Relaxed structures: Sc2Pd8Te

One point defect at a time was put into Sc2Pd8Te: Pd-on-Sc antisite; H interstitial. The perfect cell has 33 atoms. Its lattice was held, and the atoms relaxed.

A neutral Pd-on-Sc antisite in Sc2Pd8Te (P4/mmm), 33-atom cell, relaxed in r2SCAN:
{"group": "Cmm2", "cell": {"a": 5.695, "b": 17.085, "c": 11.338}, "sites": [["Pd", "2a", 0, 0, 0.332], ["Pd", "2b", 0, 0.5, 0.3284], ["Pd", "2b", 0, 0.5, 0.6721], ["Pd", "4c", 0.25, 0.25, 0.1554], ["Pd", "4c", 0.25, 0.25, 0.4995], ["Pd", "4c", 0.25, 0.25, 0.8444], ["Pd", "4e", 0, 0.1666, 0.3276], ["Pd", "4e", 0, 0.1667, 0.6721], ["Pd", "8f", 0.2476, 0.0827, 0.157], ["Pd", "8f", 0.2496, 0.0829, 0.8441], ["Pd", "8f", 0.2498, 0.0837, 0.5002], ["Sc", "2a", 0, 0, 0.6678], ["Sc", "4e", 0, 0.3332, 0.3296], ["Sc", "4e", 0, 0.3339, 0.6677], ["Te", "2b", 0, 0.5, 0.0018], ["Te", "4e", 0, 0.1663, 0.0002]]}

A neutral Pd-on-Sc antisite in Sc2Pd8Te (P4/mmm), 33-atom cell, relaxed in PBEsol:
{"group": "Cmm2", "cell": {"a": 5.646, "b": 16.939, "c": 11.25}, "sites": [["Pd", "2a", 0, 0, 0.3314], ["Pd", "2b", 0, 0.5, 0.3282], ["Pd", "2b", 0, 0.5, 0.6722], ["Pd", "4c", 0.25, 0.25, 0.1548], ["Pd", "4c", 0.25, 0.25, 0.4993], ["Pd", "4c", 0.25, 0.25, 0.8452], ["Pd", "4e", 0, 0.1664, 0.3273], ["Pd", "4e", 0, 0.1667, 0.6724], ["Pd", "8f", 0.2474, 0.0826, 0.1566], ["Pd", "8f", 0.2496, 0.0836, 0.4999], ["Pd", "8f", 0.2497, 0.083, 0.8447], ["Sc", "2a", 0, 0, 0.668], ["Sc", "4e", 0, 0.3332, 0.3297], ["Sc", "4e", 0, 0.3338, 0.668], ["Te", "2b", 0, 0.5, 0.0016], ["Te", "4e", 0, 0.1663, 0.0002]]}

A neutral H interstitial in Sc2Pd8Te (P4/mmm), 33-atom cell, relaxed in r2SCAN:
{"group": "Cmm2", "cell": {"a": 5.695, "b": 17.085, "c": 11.338}, "sites": [["H", "2b", 0, 0.5, 0.1462], ["Pd", "2a", 0, 0, 0.3259], ["Pd", "2a", 0, 0, 0.6702], ["Pd", "4c", 0.25, 0.25, 0.1548], ["Pd", "4c", 0.25, 0.25, 0.4977], ["Pd", "4c", 0.25, 0.25, 0.8395], ["Pd", "4e", 0, 0.3333, 0.3257], ["Pd", "4e", 0, 0.3334, 0.6691], ["Pd", "8f", 0.2486, 0.0837, 0.4985], ["Pd", "8f", 0.2491, 0.4173, 0.1532], ["Pd", "8f", 0.2491, 0.4163, 0.8406], ["Sc", "2b", 0, 0.5, 0.3368], ["Sc", "2b", 0, 0.5, 0.6679], ["Sc", "4e", 0, 0.1668, 0.6675], ["Sc", "4e", 0, 0.1672, 0.3293], ["Te", "2a", 0, 0, 0.9938], ["Te", "4e", 0, 0.3316, 0.996]]}

A neutral H interstitial in Sc2Pd8Te (P4/mmm), 33-atom cell, relaxed in PBEsol:
{"group": "Cmm2", "cell": {"a": 5.646, "b": 16.939, "c": 11.25}, "sites": [["H", "2b", 0, 0.5, 0.1432], ["Pd", "2a", 0, 0, 0.3256], ["Pd", "2a", 0, 0, 0.6707], ["Pd", "4c", 0.25, 0.25, 0.1544], ["Pd", "4c", 0.25, 0.25, 0.4978], ["Pd", "4c", 0.25, 0.25, 0.8401], ["Pd", "4e", 0, 0.3333, 0.3256], ["Pd", "4e", 0, 0.3334, 0.6696], ["Pd", "8f", 0.2488, 0.0836, 0.4986], ["Pd", "8f", 0.2492, 0.4163, 0.8415], ["Pd", "8f", 0.2492, 0.4172, 0.1525], ["Sc", "2b", 0, 0.5, 0.3359], ["Sc", "2b", 0, 0.5, 0.6681], ["Sc", "4e", 0, 0.1668, 0.6676], ["Sc", "4e", 0, 0.1671, 0.3295], ["Te", "2a", 0, 0, 0.9941], ["Te", "4e", 0, 0.3315, 0.9962]]}
